Relaxed structures: P21/m HfTe3(001) on Cmcm TlI(111)

6 cells of HfTe3(001) on 3 of TlI(111), with [110] along [10-1]; the film is strained by +3.7% and −3.9% in the plane and +0.7% along its normal. The learned potential PET-MAD placed the film on the substrate, for up to three pairs of terminations. DFT then relaxed up to 6 Å on each side of the interface, with the rest of the substrate held and the rest of the film rigid, and the same atoms of each slab alone.

The interface (24 Hf, 36 I, 72 Te and 36 Tl atoms), relaxed in r2SCAN+rVV10:
168
Lattice="1.5454 6.7751 0 -18.9267 6.7751 0 0 0 51.2" pbc="T T F"
I -12.276 4.44 6.795
I -5.452 4.44 6.795
Tl -17.949 7.797 6.834
Tl -11.125 7.797 6.834
Tl -4.301 7.797 6.834
I -17.554 11.215 6.795
I -2.209 1.631 7.576
I -14.312 8.406 7.576
I -7.488 8.406 7.576
Tl -8.529 5.061 7.683
Tl -1.705 5.061 7.683
Tl -13.808 11.836 7.683
Tl -4.359 3.787 9.957
Tl -16.462 10.562 9.957
Tl -9.638 10.562 9.957
I -17.616 7.258 10.127
I -10.792 7.258 10.127
I -3.968 7.258 10.127
I -7.498 4.515 10.864
I -0.674 4.515 10.864
I -12.776 11.29 10.864
Tl -1.855 1.218 10.975
Tl -13.958 7.994 10.975
Tl -7.134 7.994 10.975
Tl -16.468 6.563 13.371
Tl -9.644 6.563 13.371
Tl -2.82 6.563 13.371
I -3.968 3.261 13.475
I -16.07 10.036 13.475
I -9.246 10.036 13.475
I -0.669 0.501 14.232
I -12.771 7.276 14.232
I -5.947 7.276 14.232
Tl -7.095 3.974 14.335
Tl -0.271 3.974 14.335
Tl -12.374 10.749 14.335
Tl -2.819 2.548 16.7
Tl -14.922 9.323 16.7
Tl -8.098 9.323 16.7
I -16.07 6.021 16.804
I -9.246 6.021 16.804
I -2.422 6.021 16.804
I -5.947 3.261 17.561
I -18.05 10.037 17.561
I -11.226 10.037 17.561
Tl -12.374 6.735 17.664
Tl -5.55 6.735 17.664
Tl 1.274 6.735 17.664
Tl -8.124 5.35 20.142
Tl -1.314 5.381 20.117
Tl -13.386 12.109 20.083
I -2.352 2.048 20.175
I -14.454 8.785 20.212
I -7.616 8.789 20.214
I -11.272 6.082 20.916
Tl -17.628 9.562 20.943
I -16.54 12.878 20.862
Tl -5.535 2.767 20.975
I -4.453 6.086 20.965
Tl -10.791 9.529 20.975
Tl -1.321 1.498 23.412
I -0.78 4.945 23.53
Tl -13.501 8.203 23.457
Tl -6.674 8.231 23.499
I -12.917 11.6 23.477
I -7.667 4.859 23.576
I -4.426 2.146 24.084
I -16.647 8.886 24.107
I -9.786 8.869 24.123
Tl -16.083 12.298 24.122
Tl -10.874 5.463 24.214
Tl -3.973 5.525 24.257
Te -0.366 1.071 27.502
Te -1.678 4.032 27.544
Te -6.176 5.605 27.518
Te -14.779 6.289 27.499
Te -2.501 6.73 27.531
Te -7.436 8.564 27.525
Te -11.991 10.127 27.54
Te -5.339 2.898 27.647
Te -9.86 4.493 27.551
Te -11.108 7.403 27.564
Te -16.919 11.914 27.552
Te -15.629 9.016 27.668
Hf -7.6 3.717 29.249
Hf -0.251 5.946 29.232
Hf -17.035 7.06 29.236
Hf -13.364 8.182 29.248
Hf -9.718 9.337 29.223
Hf -3.925 4.835 29.254
Te -2.856 2.001 30.357
Te -12.323 5.383 30.36
Te -8.65 6.528 30.356
Te -4.982 7.65 30.358
Te -18.121 9.906 30.358
Te -14.446 11.044 30.362
Te -5.764 4.27 31.475
Te -2.081 5.388 31.465
Te -15.205 7.629 31.472
Te -11.538 8.773 31.467
Te -7.884 9.903 31.461
Te -17.343 13.293 31.456
Hf -1.025 2.575 32.582
Hf -10.488 5.963 32.582
Hf -6.819 7.092 32.582
Hf -3.149 8.221 32.582
Hf -16.282 10.479 32.582
Hf -12.612 11.609 32.582
Te -3.329 3.332 34.3
Te 0.341 4.461 34.3
Te -8.178 5.176 34.252
Te -4.509 6.306 34.252
Te -12.792 6.72 34.3
Te -0.839 7.435 34.252
Te -9.123 7.849 34.3
Te -17.642 8.564 34.252
Te -5.453 8.978 34.3
Te -13.972 9.693 34.252
Te -10.302 10.822 34.252
Te -14.916 12.366 34.3
Te -0.939 2.449 37.726
Te -5.798 4.292 37.67
Te -2.129 5.421 37.67
Te -10.402 5.837 37.726
Te -6.733 6.966 37.726
Te -15.262 7.679 37.67
Te -3.063 8.095 37.726
Te -11.592 8.809 37.67
Te -7.923 9.938 37.67
Te -16.196 10.354 37.726
Te -12.527 11.483 37.726
Te -17.386 13.325 37.67
Hf -8.095 5.047 39.395
Hf -4.425 6.176 39.395
Hf -0.755 7.305 39.395
Hf -17.558 8.435 39.395
Hf -13.888 9.564 39.395
Hf -10.219 10.693 39.395
Te -3.371 3.362 40.522
Te 0.299 4.491 40.522
Te -12.834 6.749 40.522
Te -9.165 7.879 40.522
Te -5.495 9.008 40.522
Te -14.958 12.395 40.522
Te -0.469 1.097 41.589
Te -9.933 4.485 41.589
Te -6.263 5.614 41.589
Te -2.594 6.743 41.589
Te -15.726 9.002 41.589
Te -12.057 10.131 41.589
Hf -5.205 2.8 42.725
Hf -1.536 3.929 42.725
Hf -14.669 6.187 42.725
Hf -10.999 7.316 42.725
Hf -7.329 8.446 42.725
Hf -16.793 11.833 42.725
Te -2.917 2.008 44.407
Te -7.491 3.58 44.425
Te -3.822 4.709 44.425
Te -12.38 5.395 44.407
Te -0.152 5.838 44.425
Te -8.71 6.524 44.407
Te -16.954 6.968 44.425
Te -5.041 7.654 44.407
Te -13.285 8.097 44.425
Te -9.615 9.226 44.425
Te -18.174 9.912 44.407
Te -14.504 11.041 44.407

The strained slab of P21/m HfTe3(001) alone (24 Hf and 72 Te atoms), relaxed in r2SCAN+rVV10:
96
Lattice="1.5454 6.7751 0 -18.9267 6.7751 0 0 0 30.24" pbc="T T F"
Te -0.382 1.102 6.691
Te -5.311 2.919 6.676
Te -1.641 4.048 6.676
Te -9.845 4.49 6.689
Te -6.176 5.619 6.689
Te -14.775 6.306 6.677
Te -2.506 6.748 6.69
Te -11.105 7.436 6.677
Te -7.435 8.565 6.677
Te -15.64 9.006 6.69
Te -11.97 10.136 6.689
Te -16.899 11.952 6.677
Hf -7.577 3.7 8.372
Hf -3.907 4.828 8.371
Hf -0.238 5.957 8.372
Hf -17.04 7.086 8.372
Hf -13.371 8.216 8.372
Hf -9.701 9.345 8.371
Te -2.85 2.013 9.489
Te -12.313 5.401 9.489
Te -8.643 6.53 9.489
Te -4.974 7.659 9.489
Te -18.107 9.918 9.489
Te -14.437 11.046 9.489
Te -5.742 4.265 10.597
Te -2.074 5.394 10.597
Te -15.205 7.652 10.597
Te -11.536 8.781 10.597
Te -7.867 9.911 10.597
Te -17.33 13.298 10.597
Hf -1.014 2.581 11.713
Hf -10.477 5.968 11.713
Hf -6.808 7.097 11.713
Hf -3.138 8.227 11.713
Hf -16.271 10.485 11.713
Hf -12.602 11.614 11.713
Te -3.318 3.338 13.431
Te 0.351 4.467 13.431
Te -8.168 5.182 13.383
Te -4.498 6.311 13.383
Te -12.782 6.725 13.431
Te -0.829 7.44 13.383
Te -9.112 7.854 13.431
Te -17.631 8.569 13.383
Te -5.443 8.984 13.431
Te -13.961 9.699 13.383
Te -10.292 10.828 13.383
Te -14.906 12.371 13.431
Te -5.788 4.297 16.801
Te -2.118 5.427 16.801
Te -15.251 7.685 16.801
Te -11.582 8.814 16.801
Te -7.912 9.943 16.801
Te -17.375 13.331 16.801
Te -0.929 2.455 16.857
Te -10.392 5.843 16.857
Te -6.722 6.972 16.857
Te -3.053 8.101 16.857
Te -16.186 10.359 16.857
Te -12.516 11.488 16.857
Hf -8.084 5.053 18.525
Hf -4.414 6.182 18.525
Hf -0.745 7.311 18.525
Hf -17.547 8.44 18.525
Hf -13.878 9.569 18.525
Hf -10.208 10.698 18.525
Te -3.36 3.367 19.653
Te 0.309 4.497 19.653
Te -12.824 6.755 19.653
Te -9.154 7.884 19.653
Te -5.484 9.013 19.653
Te -14.948 12.401 19.653
Te -0.459 1.103 20.719
Te -9.922 4.49 20.719
Te -6.253 5.62 20.719
Te -2.583 6.749 20.719
Te -15.716 9.007 20.719
Te -12.046 10.136 20.719
Hf -5.195 2.805 21.855
Hf -1.525 3.934 21.855
Hf -14.658 6.193 21.855
Hf -10.989 7.322 21.855
Hf -7.319 8.451 21.855
Hf -16.782 11.839 21.855
Te -2.906 2.013 23.538
Te -12.37 5.401 23.538
Te -8.7 6.53 23.538
Te -5.03 7.659 23.538
Te -18.163 9.918 23.538
Te -14.494 11.047 23.538
Te -7.481 3.586 23.556
Te -3.811 4.715 23.556
Te -0.141 5.844 23.556
Te -16.944 6.973 23.556
Te -13.274 8.102 23.556
Te -9.605 9.232 23.556
